Relaxed crystal structures

B2AsP (Pna21), relaxed in r2SCAN:
{"group": "Pna2_1", "cell": {"a": 5.672, "b": 6.554, "c": 5.433}, "sites": [["P", "4a", 0.0803, 0.1254, 0], ["As", "4a", 0.0855, 0.6244, 0.0012], ["B", "4a", 0.0752, 0.1164, 0.3651], ["B", "4a", 0.0921, 0.6338, 0.3841]]}

B6AsP5 (P3m1), relaxed in r2SCAN:
{"group": "P3m1", "cell": {"a": 3.221, "c": 16.03}, "sites": [["B", "1b", "1/3", "2/3", 0], ["As", "1b", "1/3", "2/3", 0.1302], ["B", "1c", "2/3", "1/3", 0.1768], ["P", "1c", "2/3", "1/3", 0.2994], ["B", "1b", "1/3", "2/3", 0.3406], ["P", "1b", "1/3", "2/3", 0.4643], ["B", "1c", "2/3", "1/3", 0.5056], ["P", "1c", "2/3", "1/3", 0.6294], ["B", "1b", "1/3", "2/3", 0.6707], ["P", "1b", "1/3", "2/3", 0.7944], ["B", "1c", "2/3", "1/3", 0.8357], ["P", "1c", "2/3", "1/3", 0.9596]]}

B7AsP6 (P3m1), relaxed in r2SCAN:
{"group": "P3m1", "cell": {"a": 3.217, "c": 37.36}, "sites": [["B", "1b", "1/3", "2/3", 0], ["As", "1b", "1/3", "2/3", 0.0559], ["B", "1c", "2/3", "1/3", 0.0756], ["As", "1c", "2/3", "1/3", 0.131], ["B", "1b", "1/3", "2/3", 0.151], ["P", "1b", "1/3", "2/3", 0.2035], ["B", "1c", "2/3", "1/3", 0.2212], ["P", "1c", "2/3", "1/3", 0.2743], ["B", "1b", "1/3", "2/3", 0.292], ["P", "1b", "1/3", "2/3", 0.3451], ["B", "1c", "2/3", "1/3", 0.3629], ["P", "1c", "2/3", "1/3", 0.416], ["B", "1b", "1/3", "2/3", 0.4337], ["P", "1b", "1/3", "2/3", 0.4868], ["B", "1c", "2/3", "1/3", 0.5045], ["P", "1c", "2/3", "1/3", 0.5576], ["B", "1b", "1/3", "2/3", 0.5754], ["P", "1b", "1/3", "2/3", 0.6284], ["B", "1c", "2/3", "1/3", 0.6462], ["P", "1c", "2/3", "1/3", 0.6993], ["B", "1b", "1/3", "2/3", 0.717], ["P", "1b", "1/3", "2/3", 0.7701], ["B", "1c", "2/3", "1/3", 0.7878], ["P", "1c", "2/3", "1/3", 0.8409], ["B", "1b", "1/3", "2/3", 0.8587], ["P", "1b", "1/3", "2/3", 0.9118], ["B", "1c", "2/3", "1/3", 0.9295], ["P", "1c", "2/3", "1/3", 0.9827]]}

B7AsP6 (R3), relaxed in r2SCAN:
{"group": "R3", "cell": {"a": 8.551, "c": 7.917}, "sites": [["As", "3a", 0, 0, 0], ["P", "9b", 0.4285, 0.1417, -0.0013], ["P", "9b", 0.5705, 0.857, 0.0024], ["B", "3a", 0, 0, 0.2597], ["B", "9b", 0.8635, 0.2831, 0.2463], ["B", "9b", 0.5717, 0.8583, 0.2515]]}

B7AsP6 (C2), relaxed in r2SCAN:
{"group": "C2", "cell": {"a": 10.219, "b": 4.571, "c": 7.229, "beta": 98.12}, "sites": [["As", "2a", 0, 0, 0], ["P", "4c", 0.2148, 0.499, 0.144], ["P", "4c", 0.9283, 0.5007, 0.289], ["P", "4c", 0.1437, 0.0019, 0.4297], ["B", "4c", 0.0733, 0.2597, 0.2222], ["B", "4c", 0.8527, 0.7391, 0.0748], ["B", "4c", 0.2858, 0.7502, 0.3569], ["B", "2b", 0, 0.7548, 0.5]]}

B7AsP6 (R3m), relaxed in r2SCAN:
{"group": "R3m", "cell": {"a": 3.229, "c": 111.162}, "sites": [["B", "3a", 0, 0, 0], ["As", "3a", 0, 0, 0.0188], ["B", "3a", 0, 0, 0.3588], ["As", "3a", 0, 0, 0.3774], ["B", "3a", 0, 0, 0.0507], ["P", "3a", 0, 0, 0.0684], ["B", "3a", 0, 0, 0.4077], ["P", "3a", 0, 0, 0.4255], ["B", "3a", 0, 0, 0.0981], ["P", "3a", 0, 0, 0.1158], ["B", "3a", 0, 0, 0.7883], ["P", "3a", 0, 0, 0.806], ["B", "3a", 0, 0, 0.4785], ["P", "3a", 0, 0, 0.4962], ["B", "3a", 0, 0, 0.1687], ["P", "3a", 0, 0, 0.1864], ["B", "3a", 0, 0, 0.8589], ["P", "3a", 0, 0, 0.8766], ["B", "3a", 0, 0, 0.5491], ["P", "3a", 0, 0, 0.5668], ["B", "3a", 0, 0, 0.2393], ["P", "3a", 0, 0, 0.257], ["B", "3a", 0, 0, 0.9295], ["P", "3a", 0, 0, 0.9472], ["B", "3a", 0, 0, 0.6197], ["P", "3a", 0, 0, 0.6374], ["B", "3a", 0, 0, 0.3099], ["P", "3a", 0, 0, 0.3276]]}
